Relaxed structures from a DFT study of gaseous ZnEt2(OH2); name: aquadiethylzinc

They can include metastable forms and fragments. An ion may have rearranged or come apart. Learned potentials proposed many of the starting structures.

The neutral form of ZnEt2(OH2) (4 C, 12 H, 1 O and 1 Zn atoms, singlet), relaxed in ωB97X-D3(BJ):
18
pbc="F F F"
Zn 0.178 0.562 0.527
C 2.139 0.61 -1.728
C 1.787 1.255 -0.38
H 3.059 1.026 -2.176
H 2.308 -0.479 -1.633
H 1.337 0.756 -2.474
H 1.666 2.346 -0.52
H 2.645 1.153 0.31
C -2.198 -0.996 1.456
C -1.234 0.137 1.838
H -2.952 -1.2 2.237
H -2.76 -0.762 0.534
H -1.666 -1.95 1.285
H -0.75 -0.103 2.803
H -1.815 1.057 2.035
O -0.63 -0.776 -1.256
H -1.159 -1.539 -0.991
H 0.043 -1.097 -1.868

The cation of ZnEt2(OH2) (4 C, 12 H, 1 O and 1 Zn atoms, charge +1, doublet), relaxed in ωB97X-D3(BJ):
18
pbc="F F F"
Zn -0.42 -0.913 -0.24
C 1.517 0.981 -1.463
C 0.942 -0.418 -1.6
H 0.746 1.761 -1.557
H 2.257 1.162 -2.261
H 2.038 1.125 -0.504
H 0.408 -0.567 -2.554
H 1.707 -1.206 -1.5
C -0.092 1.428 1.706
C -0.947 0.219 1.513
H -0.44 1.96 2.614
H -0.174 2.14 0.871
H 0.965 1.175 1.871
H -1.996 0.388 1.221
H -0.806 -0.612 2.223
O -1.675 -2.566 -0.12
H -2.338 -2.775 0.555
H -1.692 -3.282 -0.773

The anion of ZnEt2(OH2) (4 C, 12 H, 1 O and 1 Zn atoms, charge -1, doublet), relaxed in ωB97X-D3(BJ):
18
pbc="F F F"
Zn 0.092 -0.575 0.14
C 0.313 1.897 -1.528
C 0.76 0.426 -1.523
H 0.653 2.472 -2.415
H -0.788 1.983 -1.496
H 0.688 2.434 -0.638
H 1.866 0.374 -1.573
H 0.385 -0.078 -2.436
C -1.417 -0.713 2.816
C -1.051 0.198 1.639
H -2.044 -0.219 3.588
H -1.968 -1.607 2.473
H -0.514 -1.092 3.325
H -0.519 1.098 2.012
H -1.975 0.586 1.163
O 2.057 -2.675 -2.062
H 1.583 -2.762 -1.212
H 1.877 -1.748 -2.274

The neutral form of ZnEt(OH2) (2 C, 7 H, 1 O and 1 Zn atoms, doublet), relaxed in ωB97X-D3(BJ):
11
pbc="F F F"
Zn 0.456 0.857 1.707
C -0.275 0.095 -1.108
C 0.091 1.3 -0.239
H -1.176 -0.412 -0.741
H -0.481 0.376 -2.147
H 0.536 -0.641 -1.138
H 0.986 1.795 -0.628
H -0.711 2.045 -0.255
O 0.478 -1.553 1.505
H -0.069 -1.832 0.762
H 0.165 -2.03 2.281

The cation of ZnEt(OH2) (2 C, 7 H, 1 O and 1 Zn atoms, charge +1, singlet), relaxed in ωB97X-D3(BJ):
11
pbc="F F F"
Zn -0.487 -0.116 0.917
C 0.869 0.205 -1.637
C 1.125 -0.042 -0.148
H 0.269 -0.586 -2.09
H 0.37 1.159 -1.818
H 1.825 0.232 -2.166
H 1.635 -0.992 0.027
H 1.736 0.746 0.298
O -2.135 -0.187 1.997
H -2.543 0.561 2.453
H -2.664 -0.979 2.166

The anion of ZnEt(OH2) (2 C, 7 H, 1 O and 1 Zn atoms, charge -1, singlet), relaxed in ωB97X-D3(BJ):
11
pbc="F F F"
Zn 0.06 0.049 -0.962
C -0.558 -0.249 2.05
C -1.253 0.11 0.731
H -1.208 -0.221 2.94
H -0.127 -1.258 2.008
H 0.28 0.432 2.253
H -1.69 1.119 0.798
H -2.094 -0.579 0.549
O 2.327 -0.009 -3.791
H 2.626 0.84 -3.45
H 1.638 -0.234 -3.126
